Relaxed structures from a DFT study of As on P's site at the In core of the 90° Shockley partial in InP (F-43m)

They can include metastable forms and reference structures, such as a clean host or a free molecule. Learned potentials proposed many of the starting structures, and made any amorphous part.

The defect in the dipole's cell (AsIn288P287, charge +2), relaxed in r2SCAN:
576
Lattice="20.4103 -20.5032 0.021 22.9027 20.5032 -0.0398 0 0 16.707" pbc="T T T"
P 11.421 -10.681 0.023
P 21.137 -7.261 0.006
P 28.303 -7.263 0.004
In 8.95 -6.399 0.014
In 23.546 -6.397 0.003
In 30.702 -6.427 0.026
P 30.78 -3.863 0.011
P 37.692 -3.927 -0.003
P 8.859 -3.833 0.026
P 16.492 -3.841 -0.001
P 23.694 -3.837 0.001
In 3.957 -2.991 0.006
In 18.939 -2.985 0.003
In 26.101 -2.959 -0.007
P 3.585 -0.439 0.017
P 36.88 2.935 -0.012
P 22.071 2.989 -0.007
P 15.018 3.113 0.007
In 17.398 3.911 0.011
In 24.49 3.864 -0.011
In 10.305 3.96 0.009
P 24.599 6.419 -0.005
P 31.884 6.354 0.037
P 17.447 6.451 0.013
In 34.308 7.239 -0.009
In 12.671 7.28 -0.004
In 19.841 7.288 0.001
In 27.02 7.261 -0.001
P 12.652 9.812 -0.005
P 19.844 9.837 0.006
P 27.052 9.824 -0.008
In 15.05 10.64 0.039
In 22.24 10.695 -0.009
In 29.472 10.671 0.004
P 29.438 13.239 -0.019
P 22.185 13.253 -0.017
In 17.394 14.03 -0.003
In 24.588 14.102 -0.024
In 8.194 0.503 0.06
In 31.867 3.775 0.112
P 15.007 13.184 0.092
In 14.546 0.605 0.206
In 33.183 -3.086 0.289
P 33.931 -0.615 0.9
In 12.077 0.601 1.552
P 36.005 -0.629 1.736
In 12.678 -6.325 2.039
P 12.768 -3.741 1.953
P 30.047 -0.498 2.008
In 25.383 0.445 1.993
In 40.855 0.45 2.019
In 23.22 17.511 2.042
P 22.859 20.061 2.011
P 17.629 -17.506 2.08
In 20.036 -16.645 2.082
P 19.914 -14.093 2.086
P 27.082 -14.039 2.07
In 15.029 -13.268 2.094
In 22.316 -13.235 2.086
P 15.037 -10.688 2.092
P 22.286 -10.681 2.087
P 29.448 -10.66 2.086
In 31.861 -9.884 2.098
In 10.215 -9.78 2.113
In 17.463 -9.824 2.094
In 24.683 -9.815 2.088
P 31.844 -7.351 2.098
P 17.518 -7.256 2.101
P 24.72 -7.263 2.089
P 10.234 -7.19 2.1
In 19.945 -6.403 2.096
In 27.119 -6.418 2.087
P 27.225 -3.862 2.079
P 5.224 -3.821 2.1
P 20.1 -3.842 2.104
In 36.512 -3.141 2.1
In 22.526 -2.967 2.086
In 29.621 -3.038 2.096
In 7.644 -2.928 2.138
In 15.294 -2.932 2.067
P 15.899 -0.437 2.119
P 22.937 -0.426 2.06
In 4.779 0.441 2.114
In 18.279 0.432 2.11
P 4.391 2.983 2.062
P 11.444 3.044 2.053
P 18.517 2.985 2.095
P 25.708 2.991 2.065
In 35.544 3.715 2.076
In 28.164 3.821 2.073
In 6.738 3.927 2.055
In 20.911 3.858 2.089
In 13.807 3.961 2.07
P 35.51 6.312 2.066
P 21.009 6.413 2.09
P 28.243 6.389 2.081
P 13.849 6.488 2.096
In 30.676 7.231 2.13
In 9.06 7.311 2.052
In 16.258 7.275 2.103
In 23.41 7.281 2.086
P 16.249 9.816 2.121
P 23.438 9.84 2.082
P 30.706 9.814 2.092
In 18.641 10.667 2.096
In 25.848 10.694 2.08
P 18.587 13.218 2.094
P 25.812 13.257 2.068
In 20.972 14.087 2.074
In 28.226 14.117 2.074
P 20.836 16.643 2.052
In 34.226 -6.533 2.226
P 7.234 -0.38 2.219
P 33.034 2.881 2.249
P 34.164 -3.997 2.411
In 32.35 0.414 2.651
P 12.352 -0.442 3.894
P 39.566 -0.437 4.035
In 28.824 0.427 4.04
In 37.083 0.426 3.982
In 11.64 -2.906 4.099
P 3.526 -0.453 4.138
P 26.437 -0.439 4.135
In 1.122 0.437 4.129
P 14.937 2.977 4.134
P 36.853 2.968 4.144
P 7.882 3.111 4.139
In 39.289 3.841 4.122
In 10.266 3.964 4.136
P 10.26 6.497 4.13
P 24.431 16.644 4.133
In 19.633 17.526 4.126
P 21.224 -17.517 4.171
In 23.615 -16.65 4.174
P 16.277 -14.103 4.176
P 23.504 -14.1 4.175
In 18.696 -13.244 4.173
In 25.891 -13.232 4.175
P 11.423 -10.689 4.191
P 18.678 -10.685 4.177
P 25.852 -10.687 4.178
In 28.246 -9.855 4.177
In 13.836 -9.778 4.174
In 21.09 -9.828 4.176
P 21.139 -7.27 4.179
P 28.247 -7.319 4.18
P 13.865 -7.191 4.16
In 30.66 -6.585 4.192
In 16.314 -6.369 4.185
In 23.545 -6.402 4.177
In 9.028 -6.255 4.187
P 30.639 -4.065 4.169
P 37.7 -3.903 4.202
P 16.433 -3.802 4.198
P 23.686 -3.846 4.173
P 9.066 -3.641 4.186
In 3.928 -2.998 4.172
In 18.904 -2.966 4.186
In 26.091 -2.986 4.167
P 19.353 -0.433 4.24
In 14.742 0.409 4.215
In 21.789 0.438 4.181
P 29.356 2.945 4.184
P 22.09 2.987 4.172
In 17.328 3.84 4.173
In 24.509 3.856 4.158
P 31.88 6.346 4.241
P 17.414 6.395 4.188
P 24.617 6.418 4.167
In 34.31 7.226 4.16
In 12.659 7.304 4.18
In 19.811 7.254 4.177
In 27.036 7.276 4.166
P 12.643 9.837 4.181
P 19.83 9.807 4.179
P 27.08 9.846 4.162
In 15.054 10.622 4.216
In 22.225 10.676 4.171
In 29.501 10.721 4.171
P 22.173 13.233 4.161
P 29.508 13.306 4.153
In 17.394 14.046 4.188
In 24.573 14.087 4.153
In 8.362 0.594 4.347
In 31.85 3.767 4.332
P 15.026 13.158 4.267
In 32.925 -3.121 4.491
P 32.25 -0.634 5.129
In 10.841 0.596 5.638
P 30.171 -0.631 5.951
P 36.125 -0.501 6.131
In 40.802 0.434 6.13
P 5.194 -3.856 6.246
In 29.582 -3.124 6.243
In 7.6 -2.936 6.232
P 6.97 -0.444 6.245
P 4.377 2.988 6.245
P 11.441 3.037 6.18
In 6.741 3.906 6.238
In 13.83 3.868 6.228
In 28.128 3.851 6.246
P 13.839 6.419 6.246
P 35.56 6.399 6.249
In 9.061 7.301 6.223
In 25.844 10.674 6.25
P 25.799 13.235 6.238
In 20.967 14.09 6.245
In 28.211 14.09 6.231
P 20.823 16.648 6.219
In 23.207 17.516 6.213
P 22.83 20.066 6.162
P 17.597 -17.517 6.255
In 20.011 -16.656 6.257
P 19.901 -14.1 6.266
P 27.081 -14.054 6.272
In 15.072 -13.223 6.266
In 22.305 -13.243 6.264
P 15.053 -10.654 6.26
P 22.276 -10.688 6.269
P 29.449 -10.665 6.265
In 31.854 -9.865 6.292
In 10.217 -9.783 6.275
In 17.479 -9.814 6.264
In 24.674 -9.825 6.267
P 17.529 -7.253 6.261
P 24.706 -7.274 6.269
P 31.844 -7.329 6.303
P 10.233 -7.193 6.268
In 19.954 -6.403 6.266
In 27.108 -6.447 6.274
In 12.67 -6.311 6.268
P 27.189 -3.896 6.268
P 20.106 -3.847 6.264
P 12.739 -3.722 6.28
In 22.53 -2.975 6.264
In 36.505 -3.048 6.274
In 15.248 -2.923 6.308
P 22.938 -0.436 6.274
In 4.606 0.433 6.253
In 18.13 0.434 6.32
In 25.35 0.459 6.253
P 18.491 2.977 6.264
P 25.688 3.001 6.259
In 20.899 3.842 6.256
In 35.64 3.839 6.274
P 21.002 6.401 6.263
P 28.232 6.41 6.262
In 16.236 7.253 6.275
In 23.406 7.265 6.253
In 30.663 7.257 6.305
P 16.242 9.798 6.301
P 23.433 9.824 6.256
P 30.701 9.831 6.266
In 18.636 10.649 6.267
P 18.59 13.198 6.266
In 34.237 -6.524 6.37
P 15.667 -0.386 6.433
P 33.22 2.938 6.43
P 34.189 -3.983 6.486
In 33.845 0.463 6.82
P 10.553 -0.437 8.015
In 29.126 0.434 8.193
In 37.36 0.402 8.166
In 10.29 3.936 8.248
P 21.214 -17.518 8.347
In 23.603 -16.645 8.343
In 25.892 -13.199 8.347
P 13.889 -7.221 8.339
P 8.851 -3.832 8.321
In 3.936 -3.007 8.331
In 26.101 -2.959 8.348
In 11.265 -2.908 8.261
P 3.479 -0.466 8.344
P 39.749 -0.454 8.272
P 26.637 -0.432 8.265
In 1.062 0.43 8.323
In 8.176 0.441 8.275
In 21.752 0.44 8.345
P 36.879 2.933 8.343
P 7.941 3 8.298
P 29.391 2.974 8.312
P 15.007 3.103 8.34
In 24.488 3.862 8.345
In 39.289 3.853 8.319
P 24.597 6.416 8.35
P 10.257 6.467 8.301
In 34.308 7.239 8.34
In 12.663 7.268 8.325
P 12.649 9.803 8.342
P 27.051 9.819 8.345
In 22.234 10.687 8.343
P 22.175 13.244 8.335
P 29.437 13.234 8.328
In 17.391 14.027 8.35
In 24.577 14.09 8.324
P 24.433 16.647 8.302
In 19.635 17.493 8.317
P 16.279 -14.092 8.359
P 23.509 -14.092 8.353
In 18.697 -13.236 8.357
P 11.421 -10.68 8.366
P 18.674 -10.675 8.358
P 25.874 -10.654 8.356
In 13.841 -9.798 8.355
In 21.087 -9.82 8.356
In 28.278 -9.82 8.357
P 21.137 -7.261 8.36
P 28.303 -7.267 8.362
In 8.948 -6.394 8.353
In 16.335 -6.4 8.355
In 23.546 -6.396 8.358
In 30.702 -6.428 8.38
P 30.781 -3.864 8.365
P 37.69 -3.929 8.351
P 16.487 -3.843 8.352
P 23.694 -3.837 8.355
In 18.934 -2.987 8.359
P 19.337 -0.449 8.375
P 22.068 2.987 8.352
In 17.388 3.903 8.353
P 17.44 6.443 8.363
P 31.884 6.354 8.389
In 19.835 7.281 8.352
In 27.019 7.257 8.353
P 19.838 9.83 8.359
In 15.045 10.635 8.388
In 29.471 10.668 8.356
P 15.005 13.18 8.444
In 31.867 3.775 8.465
In 33.184 -3.086 8.643
In 14.573 0.593 8.559
P 33.933 -0.616 9.254
In 12.043 0.653 9.749
P 36.006 -0.631 10.092
P 12.751 -3.689 10.296
In 25.384 0.444 10.349
P 11.451 3.077 10.326
In 6.754 3.904 10.347
P 17.625 -17.508 10.437
In 20.03 -16.644 10.44
P 19.911 -14.093 10.442
P 27.088 -14.063 10.426
In 15.028 -13.268 10.448
In 22.312 -13.234 10.439
P 15.036 -10.687 10.445
P 22.284 -10.681 10.442
P 29.452 -10.688 10.442
In 31.859 -9.893 10.445
In 17.462 -9.826 10.448
In 24.682 -9.816 10.443
P 31.843 -7.359 10.45
P 24.72 -7.265 10.443
P 10.238 -7.201 10.434
In 19.945 -6.406 10.45
In 27.12 -6.42 10.443
In 12.668 -6.288 10.395
P 5.18 -3.85 10.435
P 27.226 -3.864 10.433
In 7.597 -2.999 10.415
In 22.525 -2.969 10.439
In 29.622 -3.039 10.449
In 15.287 -2.947 10.418
P 7.111 -0.452 10.402
P 30.049 -0.499 10.36
P 22.939 -0.429 10.42
In 4.653 0.439 10.396
In 40.845 0.447 10.388
P 4.393 2.988 10.411
P 18.497 2.982 10.447
P 25.707 2.99 10.42
In 35.544 3.716 10.43
In 28.163 3.819 10.427
In 20.898 3.852 10.444
In 13.818 3.979 10.394
P 35.508 6.313 10.418
P 21 6.407 10.443
P 28.242 6.386 10.435
P 13.846 6.5 10.436
In 9.074 7.277 10.395
In 23.403 7.273 10.439
P 23.43 9.831 10.435
P 30.706 9.811 10.445
In 18.64 10.667 10.449
In 25.84 10.681 10.431
P 18.584 13.217 10.448
P 25.798 13.243 10.418
In 20.97 14.085 10.427
In 28.212 14.089 10.418
P 20.834 16.641 10.407
In 23.218 17.508 10.394
P 22.846 20.057 10.391
In 10.219 -9.789 10.457
P 17.517 -7.258 10.456
P 20.099 -3.846 10.457
In 36.512 -3.143 10.455
P 15.85 -0.445 10.516
In 18.246 0.431 10.491
In 30.676 7.228 10.482
In 16.257 7.278 10.451
P 16.247 9.818 10.472
In 34.224 -6.537 10.579
P 33.034 2.881 10.603
P 34.164 -4 10.765
In 32.351 0.414 11.004
P 12.087 -0.322 12.277
In 37.082 0.426 12.34
P 39.564 -0.439 12.403
In 28.828 0.426 12.393
In 10.359 3.91 12.44
P 21.233 -17.519 12.525
In 23.62 -16.646 12.524
P 16.275 -14.105 12.529
P 23.504 -14.099 12.529
In 18.693 -13.245 12.529
In 25.892 -13.238 12.522
P 11.421 -10.689 12.543
P 18.676 -10.686 12.531
P 25.854 -10.694 12.529
In 28.251 -9.867 12.528
In 13.832 -9.774 12.523
In 21.088 -9.829 12.53
P 21.14 -7.272 12.532
P 28.248 -7.329 12.532
P 13.862 -7.184 12.504
In 30.66 -6.59 12.544
In 16.316 -6.371 12.541
In 23.544 -6.402 12.529
In 9.024 -6.342 12.535
P 30.639 -4.069 12.522
P 23.687 -3.848 12.525
As 9.067 -3.661 12.523
In 3.932 -3.003 12.524
In 18.905 -2.97 12.539
In 26.092 -2.986 12.519
In 11.675 -2.86 12.466
P 3.555 -0.451 12.512
P 26.442 -0.44 12.487
In 1.134 0.435 12.499
In 14.62 0.441 12.548
In 21.784 0.436 12.536
In 7.805 0.659 12.504
P 29.357 2.944 12.538
P 14.906 2.998 12.486
P 22.083 2.985 12.525
P 36.851 2.969 12.499
P 7.93 3.139 12.494
In 17.318 3.84 12.527
In 39.288 3.839 12.478
In 24.503 3.852 12.512
P 10.263 6.447 12.49
P 17.407 6.396 12.54
P 24.611 6.414 12.52
In 34.31 7.226 12.513
In 12.656 7.299 12.525
In 19.807 7.252 12.531
In 27.031 7.268 12.519
P 12.638 9.832 12.533
P 19.828 9.807 12.533
P 27.071 9.836 12.516
In 22.224 10.675 12.524
In 29.492 10.702 12.525
P 22.173 13.233 12.515
P 29.49 13.284 12.504
In 17.392 14.044 12.542
In 24.574 14.086 12.506
P 24.435 16.646 12.487
In 19.635 17.525 12.483
P 37.702 -3.905 12.557
P 16.434 -3.805 12.552
P 19.346 -0.436 12.6
P 31.879 6.346 12.595
In 15.051 10.618 12.568
P 15.024 13.155 12.62
In 31.85 3.767 12.685
In 32.925 -3.124 12.844
P 32.25 -0.636 13.482
P 30.172 -0.633 14.304
P 36.12 -0.503 14.485
In 40.817 0.435 14.491
In 11.413 0.642 14.484
P 22.853 20.07 14.534
P 17.604 -17.516 14.608
In 20.018 -16.657 14.612
P 19.901 -14.102 14.619
P 27.09 -14.051 14.62
In 15.07 -13.224 14.618
In 22.305 -13.243 14.619
P 15.052 -10.656 14.607
P 22.276 -10.689 14.621
P 29.454 -10.678 14.617
In 31.857 -9.868 14.648
In 10.22 -9.796 14.637
In 17.478 -9.816 14.617
In 24.673 -9.825 14.615
P 17.531 -7.256 14.614
P 24.706 -7.274 14.62
P 10.236 -7.207 14.635
In 19.956 -6.405 14.619
In 27.108 -6.448 14.622
In 12.673 -6.32 14.615
P 20.108 -3.85 14.615
P 27.189 -3.896 14.619
P 5.194 -3.845 14.613
P 12.757 -3.721 14.631
In 29.582 -3.126 14.595
In 7.61 -2.985 14.636
In 22.532 -2.977 14.615
In 36.504 -3.049 14.628
P 7.128 -0.432 14.64
P 22.946 -0.439 14.62
In 4.669 0.443 14.612
In 25.355 0.459 14.603
P 4.401 2.992 14.592
P 18.48 2.98 14.617
P 25.688 3.001 14.61
P 11.461 3.133 14.597
In 20.893 3.843 14.608
In 28.129 3.85 14.599
In 35.638 3.84 14.629
In 6.756 3.919 14.631
In 13.893 3.927 14.609
P 21 6.402 14.616
P 28.231 6.409 14.616
P 35.557 6.4 14.604
P 13.844 6.46 14.606
In 9.076 7.286 14.583
In 16.251 7.269 14.632
In 23.405 7.266 14.607
P 23.434 9.827 14.609
P 30.7 9.829 14.621
In 18.642 10.656 14.621
In 25.845 10.678 14.604
P 18.594 13.205 14.62
P 25.804 13.243 14.592
In 20.973 14.094 14.6
In 28.219 14.091 14.59
P 20.834 16.653 14.574
In 23.22 17.519 14.573
P 31.844 -7.332 14.656
In 34.236 -6.526 14.724
In 15.264 -2.915 14.665
In 18.096 0.439 14.662
In 30.663 7.254 14.659
P 16.246 9.811 14.656
P 34.189 -3.984 14.84
P 15.609 -0.364 14.754
P 33.219 2.938 14.784
In 33.842 0.463 15.174
P 10.544 -0.499 16.537
In 29.126 0.434 16.547
In 37.359 0.403 16.516
In 11.297 -2.993 16.641
P 39.747 -0.454 16.622
P 26.638 -0.433 16.617
P 21.229 -17.52 16.696
In 23.617 -16.649 16.707
P 16.28 -14.091 16.71
P 23.514 -14.095 16.703
In 18.698 -13.236 16.71
In 25.891 -13.192 16.701
P 18.674 -10.675 16.711
P 25.874 -10.648 16.702
In 13.844 -9.808 16.704
In 21.088 -9.82 16.71
In 28.278 -9.814 16.703
P 13.895 -7.234 16.682
In 16.337 -6.399 16.705
P 19.346 -0.448 16.695
In 1.133 0.432 16.676
In 21.758 0.443 16.684
P 7.948 3.041 16.692
P 29.391 2.974 16.665
In 39.292 3.854 16.671
P 10.263 6.485 16.677
P 24.453 16.662 16.662
In 19.637 17.494 16.67
